Relaxed structures from a DFT study of a vacancy of Si next to a vacancy of Si in Si (Fd-3m)

They can include metastable forms and reference structures, such as a clean host or a free molecule. Learned potentials proposed many of the starting structures, and made any amorphous part.

A periodic cell (Si214), relaxed in HSE06:
214
Lattice="16.3327 0 0 0 0 16.3327 0 -16.3327 0" pbc="T T T"
Si 0.683 -15.653 0.676
Si 6.108 -15.651 0.66
Si 11.583 -15.652 0.651
Si 3.393 -12.928 0.662
Si 8.84 -12.928 0.661
Si 14.298 -12.934 0.663
Si 0.674 -10.203 0.676
Si 6.115 -10.201 0.673
Si 11.567 -10.207 0.679
Si 3.386 -7.454 0.719
Si 8.841 -7.481 0.691
Si 14.293 -7.481 0.696
Si 0.683 -4.751 0.705
Si 6.098 -4.753 0.716
Si 11.578 -4.759 0.701
Si 3.39 -2.033 0.69
Si 8.847 -2.037 0.694
Si 14.313 -2.038 0.697
Si 4.763 -14.28 2.028
Si 10.222 -14.282 2.008
Si 15.652 -14.29 2.036
Si 2.041 -11.558 2.031
Si 7.488 -11.556 2.028
Si 12.944 -11.558 2.03
Si 4.761 -8.831 2.047
Si 10.213 -8.837 2.046
Si 7.464 -0.669 2.042
Si 12.932 -0.675 2.035
Si 15.668 -8.808 2.073
Si 7.48 -6.115 2.055
Si 12.949 -6.11 2.069
Si 2.046 -6.05 2.122
Si 4.736 -3.377 2.086
Si 10.217 -3.394 2.06
Si 15.678 -3.384 2.083
Si 2.041 -0.666 2.058
Si 3.415 -15.634 3.404
Si 8.858 -15.64 3.365
Si 14.278 -15.637 3.401
Si 0.676 -12.917 3.389
Si 6.127 -12.913 3.386
Si 11.566 -12.911 3.383
Si 3.393 -10.19 3.401
Si 8.84 -10.188 3.401
Si 14.298 -10.19 3.406
Si 6.105 -7.458 3.418
Si 11.574 -7.473 3.413
Si 8.844 -4.753 3.414
Si 14.31 -4.738 3.443
Si 6.104 -2.021 3.435
Si 11.588 -2.031 3.419
Si 0.675 -7.405 3.478
Si 3.364 -4.632 3.545
Si 0.692 -2.001 3.461
Si 2.046 -14.274 4.747
Si 7.535 -14.251 4.724
Si 12.912 -14.277 4.75
Si 10.194 -0.673 4.743
Si 4.763 -11.555 4.753
Si 15.652 -11.564 4.762
Si 10.222 -11.536 4.755
Si 2.038 -8.823 4.776
Si 7.476 -8.826 4.768
Si 12.956 -8.811 4.775
Si 4.744 -6.084 4.789
Si 10.21 -6.113 4.774
Si 7.477 -3.391 4.773
Si 12.953 -3.383 4.805
Si 15.633 -0.657 4.785
Si 4.771 -0.621 4.816
Si 15.69 -5.982 4.895
Si 2.054 -3.162 5.009
Si 0.67 -15.61 6.083
Si 6.206 -15.61 6.083
Si 11.526 -15.625 6.097
Si 3.415 -12.931 6.107
Si 8.858 -12.893 6.112
Si 14.278 -12.928 6.11
Si 0.683 -10.203 6.125
Si 6.108 -10.188 6.123
Si 11.583 -10.178 6.125
Si 8.837 -7.467 6.133
Si 3.375 -7.444 6.143
Si 11.576 -4.754 6.137
Si 6.101 -4.723 6.144
Si 8.853 -2.038 6.121
Si 14.318 -7.442 6.15
Si 14.293 -1.999 6.193
Si 0.667 -4.519 6.366
Si 3.425 -1.684 6.451
Si 4.771 -14.343 7.426
Si 10.194 -14.271 7.478
Si 15.633 -14.312 7.462
Si 2.041 -11.585 7.471
Si 7.464 -11.569 7.474
Si 12.932 -11.562 7.48
Si 4.741 -8.83 7.489
Si 10.207 -8.833 7.49
Si 15.664 -8.838 7.494
Si 2.029 -6.067 7.526
Si 7.466 -6.108 7.497
Si 12.95 -6.092 7.507
Si 10.201 -3.406 7.49
Si 4.761 -3.335 7.529
Si 7.502 -0.676 7.481
Si 12.858 -0.654 7.459
Si 15.629 -3.077 7.844
Si 3.425 -15.979 8.489
Si 14.292 -15.72 8.804
Si 8.853 -15.649 8.843
Si 0.692 -12.988 8.807
Si 6.104 -12.963 8.826
Si 11.588 -12.947 8.836
Si 3.39 -10.217 8.839
Si 8.847 -10.222 8.842
Si 14.313 -10.225 8.843
Si 0.68 -7.47 8.862
Si 6.122 -7.493 8.853
Si 11.59 -7.486 8.859
Si 8.86 -4.784 8.855
Si 3.421 -4.743 8.871
Si 14.282 -4.712 8.907
Si 6.196 -2.069 8.874
Si 11.552 -2.047 8.852
Si 15.628 -1.038 9.882
Si 2.055 -14.536 9.967
Si 4.761 -0.724 10.14
Si 7.477 -14.301 10.196
Si 12.953 -14.332 10.189
Si 4.736 -11.613 10.183
Si 10.217 -11.588 10.2
Si 15.678 -11.611 10.19
Si 2.039 -8.852 10.208
Si 7.471 -8.877 10.208
Si 12.945 -8.867 10.21
Si 10.196 -6.162 10.221
Si 4.776 -6.127 10.223
Si 15.639 -6.124 10.226
Si 7.528 -3.43 10.235
Si 12.848 -3.445 10.25
Si 10.201 -0.684 10.211
Si 2.052 -3.446 10.251
Si 0.667 -15.893 11.324
Si 3.364 -13.073 11.438
Si 6.101 -15.672 11.528
Si 14.31 -12.971 11.544
Si 3.421 -2.066 11.548
Si 14.282 -2.102 11.517
Si 11.576 -15.664 11.56
Si 8.844 -12.942 11.558
Si 0.683 -10.232 11.556
Si 6.098 -10.244 11.558
Si 11.578 -10.229 11.564
Si 3.401 -7.491 11.571
Si 8.831 -7.519 11.578
Si 14.291 -7.5 11.58
Si 0.675 -4.781 11.586
Si 6.142 -4.778 11.583
Si 11.519 -4.804 11.609
Si 8.86 -2.05 11.59
Si 15.69 -14.423 12.787
Si 4.744 -14.317 12.889
Si 10.21 -14.302 12.919
Si 2.046 -11.65 12.855
Si 7.48 -11.582 12.92
Si 12.949 -11.597 12.915
Si 4.756 -8.865 12.927
Si 10.214 -8.867 12.932
Si 15.661 -8.865 12.932
Si 2.045 -6.139 12.944
Si 7.488 -6.144 12.949
Si 12.927 -6.142 12.947
Si 4.776 -3.418 12.932
Si 15.639 -3.421 12.929
Si 2.029 -0.721 12.872
Si 7.466 -0.691 12.914
Si 12.95 -0.701 12.897
Si 10.196 -3.415 12.968
Si 3.375 -15.671 14.25
Si 14.318 -15.678 14.247
Si 0.675 -13.005 14.21
Si 8.837 -15.661 14.272
Si 6.105 -12.945 14.263
Si 11.574 -12.94 14.278
Si 3.386 -10.247 14.259
Si 8.841 -10.218 14.287
Si 14.293 -10.224 14.286
Si 0.68 -7.497 14.302
Si 6.11 -7.497 14.302
Si 11.566 -7.499 14.305
Si 3.401 -4.765 14.297
Si 8.831 -4.773 14.325
Si 14.291 -4.775 14.305
Si 0.68 -2.057 14.275
Si 11.59 -2.054 14.291
Si 6.122 -2.047 14.298
Si 2.038 -14.304 15.628
Si 7.476 -14.296 15.632
Si 12.956 -14.302 15.616
Si 4.761 -11.574 15.636
Si 10.213 -11.574 15.642
Si 15.668 -11.601 15.614
Si 4.741 -0.684 15.635
Si 10.207 -0.685 15.638
Si 15.664 -0.689 15.643
Si 2.047 -8.852 15.657
Si 12.939 -8.854 15.659
Si 7.487 -8.848 15.654
Si 4.756 -6.122 15.67
Si 10.214 -6.127 15.672
Si 15.661 -6.127 15.67
Si 2.039 -3.402 15.657
Si 7.471 -3.403 15.682
Si 12.945 -3.404 15.672

A periodic cell (Si214, charge +1, net moment 1 μB), relaxed in HSE06:
214
Lattice="16.3327 0 0 0 0 16.3327 0 -16.3327 0" pbc="T T T"
Si 3.377 -7.461 0.638
Si 6.053 -4.768 0.603
Si 3.385 -2.065 0.641
Si 0.675 -15.654 0.685
Si 6.111 -15.666 0.655
Si 11.559 -15.664 0.691
Si 3.394 -12.937 0.662
Si 8.837 -12.934 0.677
Si 14.282 -12.944 0.712
Si 0.666 -10.189 0.678
Si 6.114 -10.203 0.67
Si 11.554 -10.211 0.695
Si 8.83 -7.484 0.679
Si 14.276 -7.489 0.697
Si 0.663 -4.765 0.666
Si 11.554 -4.764 0.695
Si 8.812 -2.054 0.652
Si 14.289 -2.042 0.685
Si 4.759 -14.296 2.021
Si 10.207 -14.288 2.042
Si 2.035 -11.566 2.029
Si 7.481 -11.563 2.033
Si 4.751 -8.821 2.008
Si 2.031 -6.115 2.03
Si 7.454 -6.108 2.006
Si 4.753 -3.403 2.016
Si 10.2 -3.395 2.049
Si 15.65 -3.405 2.044
Si 2.038 -0.7 2.023
Si 7.483 -0.679 2.025
Si 15.651 -14.304 2.068
Si 12.927 -11.563 2.06
Si 10.199 -8.838 2.05
Si 15.647 -8.837 2.06
Si 12.924 -6.118 2.059
Si 12.933 -0.686 2.057
Si 3.402 -15.662 3.379
Si 8.854 -15.658 3.396
Si 14.3 -15.674 3.434
Si 0.682 -12.927 3.414
Si 6.126 -12.933 3.385
Si 11.572 -12.934 3.413
Si 3.403 -10.19 3.378
Si 8.847 -10.209 3.403
Si 14.292 -10.2 3.424
Si 0.68 -7.465 3.414
Si 6.122 -7.48 3.384
Si 11.571 -7.484 3.419
Si 3.4 -4.759 3.39
Si 8.848 -4.771 3.402
Si 14.298 -4.76 3.421
Si 11.597 -2.054 3.437
Si 0.683 -2.048 3.405
Si 6.126 -2.046 3.38
Si 4.77 -11.553 4.734
Si 4.779 -0.67 4.741
Si 2.053 -14.307 4.76
Si 7.499 -14.285 4.75
Si 12.939 -14.295 4.776
Si 10.217 -11.563 4.768
Si 15.658 -11.56 4.782
Si 2.036 -8.841 4.76
Si 7.495 -8.832 4.755
Si 12.941 -8.829 4.791
Si 4.762 -6.119 4.752
Si 10.244 -6.108 4.796
Si 15.66 -6.105 4.794
Si 2.053 -3.401 4.765
Si 7.497 -3.391 4.753
Si 12.995 -3.399 4.835
Si 10.224 -0.679 4.766
Si 15.673 -0.705 4.802
Si 0.695 -15.665 6.147
Si 11.594 -15.666 6.138
Si 6.142 -15.645 6.108
Si 3.414 -12.918 6.089
Si 8.865 -12.933 6.124
Si 14.3 -12.931 6.136
Si 0.687 -10.19 6.145
Si 6.143 -10.209 6.107
Si 11.579 -10.203 6.135
Si 3.428 -7.496 6.119
Si 8.865 -7.48 6.127
Si 6.145 -4.778 6.104
Si 3.407 -2.013 6.102
Si 8.869 -2.046 6.123
Si 14.311 -7.468 6.164
Si 11.646 -4.768 6.197
Si 0.702 -4.74 6.157
Si 14.403 -2.073 6.248
Si 4.802 -14.242 7.447
Si 4.802 -3.343 7.447
Si 10.228 -14.296 7.49
Si 15.663 -14.298 7.495
Si 2.047 -11.583 7.466
Si 7.516 -11.553 7.479
Si 12.94 -11.566 7.497
Si 4.772 -8.865 7.477
Si 10.241 -8.821 7.499
Si 15.664 -8.826 7.525
Si 2.013 -6.151 7.494
Si 7.498 -6.119 7.488
Si 10.234 -3.403 7.497
Si 2.099 -0.662 7.525
Si 7.508 -0.67 7.47
Si 12.965 -0.697 7.509
Si 13.064 -6.09 7.612
Si 15.857 -3.393 7.7
Si 3.587 -4.902 8.662
Si 8.871 -15.662 8.847
Si 3.443 -15.573 8.806
Si 0.683 -12.925 8.844
Si 6.161 -12.918 8.836
Si 3.426 -10.254 8.823
Si 8.871 -10.19 8.846
Si 6.13 -7.496 8.822
Si 8.86 -4.759 8.849
Si 6.147 -2.013 8.842
Si 14.333 -15.679 8.862
Si 11.587 -12.937 8.855
Si 14.298 -10.202 8.862
Si 0.706 -7.493 8.931
Si 11.611 -7.461 8.872
Si 11.608 -2.065 8.865
Si 14.521 -4.779 9.079
Si 1.001 -2.027 9.106
Si 2.048 -14.276 10.202
Si 7.489 -14.307 10.197
Si 12.948 -14.312 10.218
Si 4.783 -11.583 10.202
Si 10.22 -11.566 10.215
Si 15.648 -11.577 10.212
Si 2.065 -8.923 10.184
Si 7.49 -8.841 10.213
Si 12.96 -8.828 10.23
Si 4.756 -6.151 10.237
Si 10.219 -6.115 10.218
Si 7.484 -3.401 10.196
Si 12.98 -3.417 10.245
Si 4.725 -0.662 10.15
Si 10.226 -0.7 10.212
Si 15.72 -0.694 10.249
Si 15.959 -6.14 10.564
Si 3.144 -2.027 11.248
Si 3.318 -7.493 11.543
Si 6.093 -4.74 11.548
Si 6.102 -15.665 11.554
Si 11.564 -15.654 11.575
Si 0.662 -15.593 11.588
Si 3.405 -12.925 11.566
Si 8.835 -12.927 11.567
Si 14.274 -12.922 11.576
Si 0.671 -10.227 11.578
Si 6.105 -10.19 11.562
Si 11.571 -10.189 11.583
Si 8.836 -7.465 11.57
Si 14.337 -7.495 11.632
Si 11.583 -4.765 11.586
Si 8.845 -2.048 11.566
Si 14.308 -2.029 11.589
Si 1.685 -6.14 12.623
Si 4.549 -3.394 12.725
Si 4.754 -14.298 12.919
Si 10.181 -14.304 12.931
Si 2.037 -11.577 12.934
Si 7.467 -11.56 12.924
Si 12.896 -11.584 12.942
Si 4.724 -8.826 12.918
Si 10.189 -8.837 12.935
Si 7.456 -6.105 12.922
Si 10.205 -3.405 12.932
Si 2.001 -0.694 12.862
Si 7.448 -0.705 12.909
Si 12.928 -0.669 12.945
Si 15.629 -14.259 12.953
Si 15.609 -8.927 12.973
Si 12.925 -6.14 12.95
Si 15.591 -3.387 12.992
Si 3.17 -4.779 14.061
Si 3.388 -15.679 14.249
Si 0.617 -7.495 14.245
Si 6.001 -2.073 14.179
Si 8.815 -15.674 14.283
Si 14.278 -15.637 14.304
Si 0.673 -12.922 14.308
Si 6.113 -12.931 14.283
Si 11.537 -12.944 14.301
Si 14.251 -10.258 14.331
Si 3.387 -10.202 14.284
Si 8.826 -10.2 14.29
Si 6.085 -7.468 14.271
Si 11.552 -7.489 14.306
Si 8.828 -4.76 14.284
Si 14.266 -4.779 14.316
Si 0.661 -2.029 14.274
Si 11.565 -2.042 14.293
Si 4.637 -6.09 15.518
Si 2.031 -14.312 15.634
Si 7.474 -14.295 15.643
Si 4.753 -11.566 15.642
Si 2.02 -8.828 15.622
Si 7.459 -8.829 15.641
Si 2.004 -3.417 15.602
Si 7.415 -3.399 15.587
Si 4.741 -0.697 15.617
Si 10.192 -0.686 15.649
Si 12.912 -14.289 15.67
Si 10.189 -11.563 15.655
Si 15.64 -11.584 15.686
Si 12.912 -8.853 15.67
Si 10.19 -6.118 15.658
Si 15.632 -6.14 15.657
Si 12.912 -3.398 15.67
Si 15.637 -0.669 15.654

A periodic cell (Si214, charge +1, net moment 1 μB), relaxed in HSE06:
214
Lattice="16.3327 0 0 0 0 16.3327 0 -16.3327 0" pbc="T T T"
Si 0.685 -15.655 0.667
Si 6.115 -15.653 0.656
Si 11.587 -15.652 0.656
Si 3.399 -12.929 0.658
Si 8.844 -12.929 0.662
Si 14.297 -12.932 0.662
Si 0.674 -10.207 0.679
Si 6.12 -10.201 0.673
Si 11.568 -10.208 0.68
Si 3.39 -7.457 0.714
Si 8.843 -7.483 0.69
Si 14.294 -7.484 0.697
Si 0.685 -4.757 0.699
Si 6.103 -4.755 0.712
Si 11.578 -4.762 0.701
Si 3.396 -2.039 0.683
Si 8.851 -2.04 0.692
Si 14.312 -2.042 0.691
Si 4.774 -14.276 2.019
Si 10.224 -14.285 2.011
Si 15.658 -14.293 2.029
Si 2.054 -11.558 2.03
Si 7.493 -11.556 2.028
Si 12.945 -11.56 2.032
Si 4.766 -8.83 2.044
Si 10.214 -8.838 2.046
Si 2.044 -0.668 2.043
Si 7.47 -0.669 2.038
Si 12.936 -0.686 2.038
Si 15.669 -8.811 2.073
Si 2.046 -6.06 2.112
Si 7.483 -6.116 2.053
Si 12.948 -6.114 2.068
Si 4.74 -3.381 2.08
Si 10.218 -3.397 2.06
Si 15.672 -3.394 2.071
Si 3.431 -15.647 3.38
Si 8.859 -15.641 3.367
Si 14.281 -15.627 3.397
Si 0.667 -12.909 3.382
Si 6.132 -12.913 3.386
Si 11.568 -12.912 3.384
Si 3.399 -10.186 3.401
Si 8.844 -10.19 3.401
Si 14.297 -10.189 3.405
Si 6.111 -7.46 3.416
Si 11.574 -7.475 3.413
Si 8.846 -4.755 3.414
Si 14.309 -4.743 3.442
Si 0.704 -2.02 3.434
Si 6.113 -2.027 3.425
Si 11.587 -2.035 3.423
Si 0.677 -7.408 3.474
Si 3.371 -4.651 3.526
Si 2.102 -14.253 4.725
Si 7.535 -14.252 4.725
Si 4.774 -11.546 4.748
Si 10.194 -0.675 4.744
Si 12.912 -14.283 4.755
Si 15.658 -11.557 4.765
Si 10.224 -11.539 4.757
Si 2.041 -8.821 4.774
Si 7.481 -8.826 4.768
Si 12.956 -8.814 4.776
Si 4.747 -6.089 4.786
Si 10.211 -6.115 4.774
Si 7.479 -3.391 4.773
Si 12.951 -3.391 4.803
Si 15.626 -0.709 4.771
Si 4.783 -0.623 4.803
Si 15.687 -5.991 4.89
Si 2.051 -3.197 4.978
Si 0.542 -15.467 5.939
Si 6.204 -15.611 6.084
Si 11.523 -15.629 6.101
Si 3.431 -12.908 6.12
Si 8.859 -12.894 6.114
Si 14.281 -12.925 6.099
Si 0.685 -10.195 6.127
Si 6.115 -10.184 6.125
Si 11.587 -10.184 6.124
Si 8.84 -7.467 6.133
Si 3.379 -7.446 6.142
Si 11.575 -4.757 6.14
Si 6.098 -4.722 6.139
Si 8.853 -2.039 6.122
Si 14.316 -7.444 6.15
Si 14.284 -2.015 6.209
Si 0.665 -4.533 6.357
Si 3.417 -1.721 6.384
Si 4.783 -14.33 7.428
Si 10.194 -14.271 7.48
Si 15.626 -14.299 7.515
Si 2.044 -11.571 7.474
Si 7.47 -11.565 7.475
Si 12.936 -11.565 7.491
Si 4.745 -8.828 7.489
Si 10.211 -8.834 7.492
Si 15.662 -8.835 7.496
Si 2.027 -6.074 7.523
Si 7.465 -6.106 7.496
Si 12.95 -6.094 7.507
Si 10.2 -3.406 7.49
Si 4.75 -3.334 7.526
Si 7.501 -0.674 7.479
Si 12.854 -0.657 7.462
Si 15.637 -3.096 7.842
Si 3.417 -15.911 8.526
Si 14.284 -15.737 8.82
Si 8.853 -15.65 8.844
Si 0.704 -12.962 8.826
Si 6.113 -12.953 8.832
Si 11.587 -12.95 8.84
Si 3.396 -10.21 8.844
Si 8.851 -10.22 8.845
Si 14.312 -10.219 8.847
Si 0.68 -7.471 8.863
Si 6.123 -7.491 8.853
Si 11.588 -7.483 8.861
Si 8.855 -4.78 8.854
Si 3.415 -4.746 8.866
Si 14.282 -4.718 8.91
Si 6.184 -2.06 8.865
Si 11.551 -2.051 8.856
Si 15.637 -1.037 9.901
Si 2.051 -14.506 10.003
Si 4.75 -0.721 10.139
Si 7.479 -14.3 10.196
Si 12.951 -14.331 10.196
Si 4.74 -11.607 10.186
Si 10.218 -11.588 10.202
Si 15.672 -11.599 10.199
Si 7.473 -8.874 10.208
Si 12.94 -8.865 10.213
Si 2.039 -8.849 10.21
Si 10.193 -6.159 10.22
Si 4.775 -6.126 10.223
Si 15.637 -6.13 10.228
Si 7.518 -3.425 10.23
Si 10.2 -0.685 10.212
Si 2.058 -3.464 10.269
Si 12.85 -3.446 10.251
Si 0.665 -15.884 11.339
Si 6.098 -15.667 11.527
Si 3.371 -13.054 11.456
Si 14.309 -12.969 11.548
Si 14.282 -2.105 11.523
Si 11.575 -15.667 11.562
Si 8.846 -12.942 11.56
Si 0.685 -10.227 11.562
Si 6.103 -10.239 11.56
Si 11.578 -10.229 11.567
Si 3.402 -7.49 11.571
Si 8.833 -7.517 11.578
Si 14.288 -7.502 11.583
Si 0.665 -4.789 11.594
Si 6.14 -4.776 11.581
Si 11.518 -4.804 11.609
Si 3.415 -2.061 11.551
Si 8.855 -2.049 11.585
Si 15.687 -14.417 12.796
Si 4.747 -14.314 12.894
Si 10.211 -14.302 12.92
Si 2.046 -11.64 12.865
Si 7.483 -11.581 12.921
Si 12.948 -11.596 12.919
Si 4.758 -8.862 12.927
Si 10.214 -8.866 12.933
Si 15.659 -8.865 12.935
Si 2.046 -6.142 12.947
Si 7.488 -6.142 12.948
Si 12.924 -6.142 12.947
Si 4.775 -3.418 12.931
Si 15.637 -3.423 12.935
Si 2.027 -0.718 12.879
Si 7.465 -0.691 12.912
Si 12.95 -0.702 12.899
Si 10.193 -3.415 12.964
Si 14.316 -15.678 14.249
Si 0.677 -13.002 14.214
Si 3.379 -15.67 14.252
Si 8.84 -15.661 14.272
Si 6.111 -12.944 14.265
Si 11.574 -12.941 14.28
Si 3.39 -10.242 14.263
Si 8.843 -10.218 14.288
Si 14.294 -10.224 14.289
Si 0.68 -7.5 14.305
Si 6.113 -7.496 14.301
Si 11.566 -7.501 14.306
Si 3.402 -4.766 14.295
Si 8.833 -4.773 14.322
Si 14.288 -4.778 14.307
Si 0.68 -2.058 14.276
Si 11.588 -2.056 14.288
Si 6.123 -2.047 14.296
Si 2.041 -14.302 15.626
Si 7.481 -14.295 15.631
Si 12.956 -14.304 15.619
Si 4.766 -11.571 15.636
Si 10.214 -11.574 15.643
Si 15.669 -11.601 15.616
Si 4.745 -0.684 15.633
Si 10.211 -0.687 15.64
Si 15.662 -0.69 15.64
Si 2.05 -8.854 15.66
Si 12.939 -8.855 15.661
Si 7.489 -8.848 15.653
Si 4.758 -6.122 15.667
Si 10.214 -6.128 15.671
Si 15.659 -6.13 15.67
Si 2.039 -3.405 15.655
Si 7.473 -3.403 15.679
Si 12.94 -3.408 15.67

A periodic cell (Si214, charge -1, net moment 1 μB), relaxed in HSE06:
214
Lattice="16.3327 0 0 0 0 16.3327 0 -16.3327 0" pbc="T T T"
Si 0.685 -15.653 0.681
Si 6.119 -15.652 0.673
Si 11.578 -15.654 0.663
Si 3.399 -12.929 0.671
Si 8.843 -12.93 0.668
Si 14.297 -12.935 0.673
Si 0.679 -10.201 0.674
Si 6.117 -10.201 0.674
Si 11.569 -10.208 0.68
Si 3.391 -7.456 0.704
Si 8.842 -7.481 0.686
Si 14.292 -7.483 0.69
Si 0.684 -4.753 0.697
Si 6.106 -4.753 0.7
Si 11.57 -4.759 0.693
Si 3.396 -2.036 0.689
Si 8.835 -2.039 0.691
Si 14.309 -2.038 0.694
Si 4.765 -14.284 2.036
Si 10.219 -14.287 2.022
Si 15.653 -14.296 2.044
Si 2.041 -11.561 2.034
Si 7.487 -11.559 2.032
Si 12.939 -11.565 2.037
Si 4.76 -8.834 2.043
Si 10.211 -8.84 2.044
Si 7.48 -6.116 2.049
Si 12.932 -0.679 2.041
Si 15.663 -8.83 2.054
Si 2.047 -6.066 2.102
Si 12.94 -6.113 2.057
Si 4.746 -3.385 2.075
Si 10.208 -3.396 2.054
Si 15.674 -3.389 2.073
Si 2.044 -0.671 2.057
Si 7.469 -0.673 2.056
Si 14.289 -15.652 3.412
Si 3.411 -15.639 3.409
Si 8.864 -15.649 3.387
Si 0.679 -12.923 3.396
Si 6.131 -12.921 3.393
Si 11.57 -12.923 3.395
Si 3.399 -10.199 3.401
Si 8.843 -10.195 3.402
Si 14.297 -10.2 3.407
Si 0.68 -7.451 3.432
Si 6.109 -7.464 3.413
Si 11.572 -7.477 3.41
Si 8.84 -4.755 3.414
Si 14.304 -4.75 3.425
Si 6.1 -2.025 3.44
Si 11.586 -2.042 3.416
Si 3.375 -4.657 3.516
Si 0.694 -2.016 3.45
Si 7.525 -14.267 4.739
Si 2.039 -14.287 4.759
Si 12.924 -14.289 4.761
Si 4.765 -11.564 4.757
Si 15.653 -11.572 4.768
Si 10.219 -11.55 4.76
Si 2.042 -8.835 4.77
Si 7.478 -8.832 4.767
Si 12.947 -8.825 4.772
Si 4.749 -6.094 4.785
Si 10.21 -6.114 4.773
Si 15.685 -6.059 4.815
Si 7.476 -3.392 4.778
Si 12.96 -3.386 4.797
Si 10.214 -0.679 4.762
Si 15.647 -0.675 4.795
Si 4.752 -0.64 4.822
Si 2.053 -3.22 4.964
Si 11.572 -15.655 6.127
Si 0.688 -15.64 6.112
Si 6.183 -15.624 6.096
Si 3.411 -12.937 6.111
Si 8.864 -12.915 6.121
Si 14.289 -12.94 6.124
Si 0.685 -10.208 6.126
Si 6.119 -10.201 6.124
Si 11.578 -10.19 6.126
Si 3.39 -7.466 6.139
Si 8.836 -7.469 6.132
Si 14.313 -7.459 6.136
Si 11.584 -4.758 6.132
Si 6.093 -4.724 6.147
Si 8.856 -2.041 6.128
Si 0.666 -4.652 6.234
Si 14.34 -2.054 6.194
Si 3.382 -1.729 6.423
Si 4.752 -14.35 7.445
Si 10.214 -14.289 7.484
Si 15.647 -14.323 7.48
Si 2.044 -11.585 7.476
Si 7.469 -11.584 7.478
Si 12.932 -11.569 7.484
Si 4.754 -8.841 7.487
Si 10.2 -8.841 7.489
Si 15.662 -8.842 7.49
Si 2.038 -6.091 7.501
Si 7.466 -6.105 7.495
Si 12.949 -6.108 7.502
Si 10.215 -3.404 7.492
Si 4.736 -3.343 7.526
Si 7.496 -0.681 7.486
Si 12.935 -0.682 7.487
Si 15.742 -3.258 7.693
Si 3.382 -15.95 8.534
Si 8.856 -15.656 8.846
Si 0.694 -12.978 8.821
Si 6.1 -12.968 8.83
Si 11.586 -12.944 8.847
Si 3.396 -10.216 8.841
Si 8.835 -10.219 8.844
Si 14.309 -10.222 8.843
Si 11.582 -7.491 8.849
Si 14.34 -15.722 8.86
Si 0.681 -7.472 8.853
Si 6.107 -7.474 8.852
Si 8.86 -4.776 8.852
Si 3.352 -4.702 8.875
Si 14.314 -4.73 8.858
Si 6.169 -2.064 8.87
Si 11.578 -2.048 8.853
Si 2.053 -14.491 10.025
Si 1.891 -3.315 10.12
Si 15.742 -0.888 10.063
Si 4.736 -0.721 10.148
Si 7.476 -14.306 10.197
Si 12.96 -14.324 10.191
Si 4.746 -11.603 10.19
Si 10.208 -11.582 10.201
Si 15.674 -11.6 10.194
Si 7.468 -8.855 10.204
Si 12.94 -8.863 10.207
Si 2.04 -8.848 10.204
Si 4.739 -6.096 10.202
Si 10.211 -6.144 10.215
Si 15.642 -6.122 10.218
Si 7.516 -3.421 10.227
Si 12.919 -3.421 10.226
Si 10.215 -0.686 10.21
Si 0.666 -15.762 11.457
Si 6.093 -15.675 11.529
Si 3.375 -13.044 11.462
Si 0.678 -4.742 11.547
Si 3.352 -2.07 11.507
Si 14.313 -2.053 11.535
Si 11.584 -15.66 11.563
Si 14.304 -12.953 11.555
Si 8.84 -12.941 11.56
Si 0.684 -10.224 11.558
Si 6.106 -10.228 11.559
Si 11.57 -10.22 11.564
Si 3.396 -7.478 11.564
Si 8.836 -7.499 11.57
Si 14.293 -7.496 11.573
Si 6.12 -4.766 11.571
Si 11.559 -4.777 11.582
Si 8.86 -2.047 11.581
Si 4.749 -14.312 12.899
Si 10.21 -14.301 12.919
Si 15.685 -14.343 12.864
Si 2.047 -11.63 12.871
Si 7.48 -11.576 12.921
Si 12.94 -11.584 12.919
Si 4.755 -8.851 12.921
Si 10.208 -8.855 12.928
Si 15.658 -8.859 12.929
Si 2.031 -6.112 12.918
Si 7.479 -6.129 12.934
Si 12.932 -6.134 12.939
Si 4.739 -3.397 12.901
Si 10.211 -3.41 12.949
Si 15.642 -3.413 12.927
Si 2.038 -0.696 12.896
Si 7.466 -0.69 12.91
Si 12.949 -0.697 12.913
Si 3.39 -15.666 14.271
Si 8.836 -15.659 14.274
Si 14.313 -15.664 14.264
Si 0.68 -12.96 14.256
Si 6.109 -12.941 14.269
Si 11.572 -12.938 14.282
Si 3.391 -10.232 14.262
Si 8.842 -10.214 14.287
Si 14.292 -10.217 14.288
Si 0.68 -7.482 14.287
Si 6.114 -7.489 14.294
Si 11.566 -7.491 14.296
Si 3.396 -4.759 14.283
Si 8.836 -4.765 14.304
Si 14.293 -4.768 14.301
Si 0.681 -2.048 14.277
Si 6.106 -2.047 14.279
Si 11.582 -2.044 14.296
Si 2.042 -14.298 15.64
Si 7.478 -14.294 15.637
Si 12.947 -14.299 15.63
Si 4.76 -11.571 15.639
Si 10.211 -11.572 15.645
Si 15.663 -11.582 15.635
Si 2.044 -8.842 15.647
Si 4.754 -0.682 15.646
Si 10.2 -0.684 15.646
Si 15.662 -0.685 15.647
Si 7.485 -8.845 15.65
Si 12.934 -8.85 15.655
Si 4.755 -6.116 15.656
Si 10.208 -6.123 15.66
Si 15.658 -6.124 15.664
Si 2.04 -3.399 15.653
Si 7.468 -3.399 15.66
Si 12.94 -3.402 15.668
